Relaxed surfaces of CoGaAl (Pnma)

Miller indices refer to the conventional cell with roughly a = 7.9 Å, b = 4.0 Å, c = 5.7 Å. A slab's termination, or an adsorbate's site, needn't be the most stable one. Unless it was free, the lattice is the bulk crystal's, which may come from another functional.

A (101) slab (8 Al, 8 Co and 8 Ga atoms), relaxed in r2SCAN:
24
Lattice="4.0196 0 0 0 9.5985 0 0 0 22.1094" pbc="T T F"
Al 1.005 3.707 7.138
Ga 1.005 8.444 7.098
Ga 3.015 1.574 8.174
Co 3.015 3.97 8.235
Al 3.015 6.35 8.184
Co 3.015 8.777 8.216
Al 1.005 0.226 9.312
Co 1.005 2.584 9.324
Co 1.005 7.375 9.303
Ga 1.005 5.02 9.363
Al 3.015 3.188 10.5
Ga 3.015 8.033 10.483
Ga 1.005 1.924 11.627
Al 1.005 6.769 11.609
Ga 3.015 4.937 12.746
Al 3.015 0.133 12.798
Co 3.015 2.582 12.806
Co 3.015 7.373 12.785
Co 1.005 1.18 13.894
Al 1.005 3.607 13.926
Co 1.005 5.987 13.875
Ga 1.005 8.383 13.936
Ga 3.015 1.513 15.012
Al 3.015 6.25 14.971

A (101) slab with H2O added as an adsorbate (16 Al, 16 Co, 16 Ga, 2 H and 1 O atoms), relaxed in r2SCAN with the first 24 atoms held:
51
Lattice="8.0393 0 0 0 9.5985 0 0 0 22.1094" pbc="T T F"
Ga 1.005 8.444 5.848
Ga 5.025 8.444 5.848
Al 1.005 3.707 5.888
Al 5.025 3.707 5.888
Ga 3.015 1.574 6.924
Ga 7.034 1.574 6.924
Al 3.015 6.35 6.934
Al 7.034 6.35 6.934
Co 3.015 3.97 6.985
Co 7.034 3.97 6.985
Co 3.015 8.777 6.966
Co 7.034 8.777 6.966
Al 1.005 0.226 8.062
Al 5.025 0.226 8.062
Co 1.005 2.584 8.074
Co 5.025 2.584 8.074
Ga 1.005 5.02 8.113
Ga 5.025 5.02 8.113
Co 1.005 7.375 8.053
Co 5.025 7.375 8.053
Ga 3.015 8.033 9.233
Ga 7.034 8.033 9.233
Al 3.015 3.188 9.25
Al 7.034 3.188 9.25
Ga 1.009 1.932 10.388
Ga 5.02 1.932 10.388
Al 1.008 6.754 10.35
Al 5.021 6.754 10.351
Al 7.034 0.14 11.546
Ga 7.034 4.94 11.488
Co 3.015 7.384 11.525
Co 7.035 7.371 11.516
Al 3.015 0.139 11.566
Co 3.015 2.582 11.569
Co 7.035 2.582 11.562
Ga 3.015 4.942 11.583
Co 1.015 5.99 12.616
Co 5.015 5.991 12.616
Ga 0.985 8.379 12.636
Ga 5.044 8.379 12.636
Co 1.004 1.18 12.666
Co 5.026 1.18 12.666
Al 0.995 3.61 12.695
Al 5.035 3.61 12.695
Al 7.035 6.238 13.717
Ga 3.015 1.546 13.774
Ga 7.034 1.531 13.773
Al 3.015 6.416 13.757
O 3.015 7.568 15.375
H 2.241 8.158 15.359
H 3.794 8.151 15.364

A (101) slab with H2O added as an adsorbate (16 Al, 16 Co, 16 Ga, 2 H and 1 O atoms), relaxed in r2SCAN with the first 24 atoms held:
51
Lattice="8.0393 0 0 0 9.5985 0 0 0 22.1094" pbc="T T F"
Ga 1.005 8.444 5.848
Ga 5.025 8.444 5.848
Al 1.005 3.707 5.888
Al 5.025 3.707 5.888
Ga 3.015 1.574 6.924
Ga 7.034 1.574 6.924
Al 3.015 6.35 6.934
Al 7.034 6.35 6.934
Co 3.015 3.97 6.985
Co 7.034 3.97 6.985
Co 3.015 8.777 6.966
Co 7.034 8.777 6.966
Al 1.005 0.226 8.062
Al 5.025 0.226 8.062
Co 1.005 2.584 8.074
Co 5.025 2.584 8.074
Ga 1.005 5.02 8.113
Ga 5.025 5.02 8.113
Co 1.005 7.375 8.053
Co 5.025 7.375 8.053
Ga 3.015 8.033 9.233
Ga 7.034 8.033 9.233
Al 3.015 3.188 9.25
Al 7.034 3.188 9.25
Ga 1.007 1.92 10.378
Ga 5.026 1.92 10.378
Al 1.005 6.767 10.355
Al 5.02 6.769 10.354
Ga 3.016 4.934 11.531
Ga 7.036 4.938 11.485
Co 3.011 7.38 11.55
Co 7.033 7.371 11.527
Al 3.017 0.132 11.557
Al 7.034 0.131 11.553
Co 3.017 2.573 11.554
Co 7.036 2.58 11.556
Co 1.005 1.18 12.649
Co 5.026 1.179 12.649
Co 1.016 5.979 12.61
Co 5.034 5.979 12.603
Al 1.002 3.603 12.67
Al 5.032 3.606 12.678
Ga 1 8.377 12.677
Ga 5.03 8.375 12.686
Al 7.038 6.24 13.723
Al 3.06 6.305 13.718
Ga 3.015 1.519 13.765
Ga 7.035 1.527 13.765
H 1.584 6.089 15.473
O 2.529 6.342 15.6
H 2.948 5.709 16.199

A (101) slab with NH3 added as an adsorbate (16 Al, 16 Co, 16 Ga, 3 H and 1 N atoms), relaxed in r2SCAN with the first 24 atoms held:
52
Lattice="8.0393 0 0 0 9.5985 0 0 0 22.1094" pbc="T T F"
Ga 1.005 8.444 5.848
Ga 5.025 8.444 5.848
Al 1.005 3.707 5.888
Al 5.025 3.707 5.888
Ga 3.015 1.574 6.924
Ga 7.034 1.574 6.924
Al 3.015 6.35 6.934
Al 7.034 6.35 6.934
Co 3.015 3.97 6.985
Co 7.034 3.97 6.985
Co 3.015 8.777 6.966
Co 7.034 8.777 6.966
Al 1.005 0.226 8.062
Al 5.025 0.226 8.062
Co 1.005 2.584 8.074
Co 5.025 2.584 8.074
Ga 1.005 5.02 8.113
Ga 5.025 5.02 8.113
Co 1.005 7.375 8.053
Co 5.025 7.375 8.053
Ga 3.015 8.033 9.233
Ga 7.034 8.033 9.233
Al 3.015 3.188 9.25
Al 7.034 3.188 9.25
Al 1.009 6.758 10.35
Al 5.021 6.757 10.35
Ga 1.009 1.929 10.386
Ga 5.021 1.928 10.386
Ga 7.034 4.937 11.483
Co 3.015 7.385 11.533
Co 7.034 7.369 11.519
Al 3.014 0.136 11.568
Al 7.034 0.135 11.551
Co 3.015 2.577 11.566
Co 7.034 2.581 11.56
Ga 3.015 4.939 11.583
Co 1.012 5.984 12.605
Co 5.017 5.984 12.605
Ga 0.989 8.375 12.649
Ga 5.04 8.375 12.648
Co 1.003 1.18 12.661
Co 5.027 1.18 12.662
Al 0.995 3.607 12.691
Al 5.034 3.607 12.692
Al 7.034 6.232 13.714
Al 3.014 6.411 13.749
Ga 3.014 1.545 13.771
Ga 7.035 1.531 13.771
H 3.024 8.41 15.292
N 3.022 7.411 15.518
H 2.199 7.229 16.085
H 3.856 7.224 16.068

A (101) slab with NH3 added as an adsorbate (16 Al, 16 Co, 16 Ga, 3 H and 1 N atoms), relaxed in r2SCAN with the first 24 atoms held:
52
Lattice="8.0393 0 0 0 9.5985 0 0 0 22.1094" pbc="T T F"
Ga 1.005 8.444 5.848
Ga 5.025 8.444 5.848
Al 1.005 3.707 5.888
Al 5.025 3.707 5.888
Ga 3.015 1.574 6.924
Ga 7.034 1.574 6.924
Al 3.015 6.35 6.934
Al 7.034 6.35 6.934
Co 3.015 3.97 6.985
Co 7.034 3.97 6.985
Co 3.015 8.777 6.966
Co 7.034 8.777 6.966
Al 1.005 0.226 8.062
Al 5.025 0.226 8.062
Co 1.005 2.584 8.074
Co 5.025 2.584 8.074
Ga 1.005 5.02 8.113
Ga 5.025 5.02 8.113
Co 1.005 7.375 8.053
Co 5.025 7.375 8.053
Ga 3.015 8.033 9.233
Ga 7.034 8.033 9.233
Al 3.015 3.188 9.25
Al 7.034 3.188 9.25
Ga 1.012 1.913 10.369
Ga 5.017 1.914 10.369
Al 1.007 6.771 10.367
Al 5.023 6.772 10.367
Al 7.034 0.138 11.55
Co 7.034 2.58 11.54
Ga 3.015 4.948 11.523
Ga 7.034 4.943 11.497
Co 3.015 7.381 11.534
Co 7.035 7.377 11.537
Al 3.014 0.143 11.618
Co 3.014 2.598 11.563
Co 1.005 1.184 12.636
Co 5.025 1.184 12.634
Al 0.992 3.604 12.636
Al 5.037 3.603 12.638
Co 1.004 5.992 12.643
Co 5.026 5.991 12.642
Ga 0.997 8.389 12.696
Ga 5.033 8.388 12.696
Al 3.015 6.323 13.726
Al 7.034 6.267 13.729
Ga 7.033 1.519 13.769
Ga 3.017 1.618 13.783
H 2.986 3.623 15.487
N 3.009 2.621 15.674
H 2.189 2.381 16.221
H 3.846 2.418 16.21
